Relaxed structures from a DFT study of Rh5B4 (P63/mmc)

They can include metastable forms and reference structures, such as a clean host or a free molecule. Learned potentials proposed many of the starting structures, and made any amorphous part.

A crystal (Rh5B4), relaxed in rev-vdW-DF2:
{"group": "P6_3/mmc", "cell": {"a": 3.317, "c": 20.469}, "sites": [["B", "4f", "1/3", "2/3", 0.5858], ["B", "4f", "1/3", "2/3", 0.6963], ["Rh", "2c", "1/3", "2/3", 0.25], ["Rh", "4e", 0, 0, 0.1475], ["Rh", "4f", "1/3", "2/3", 0.0472]]}
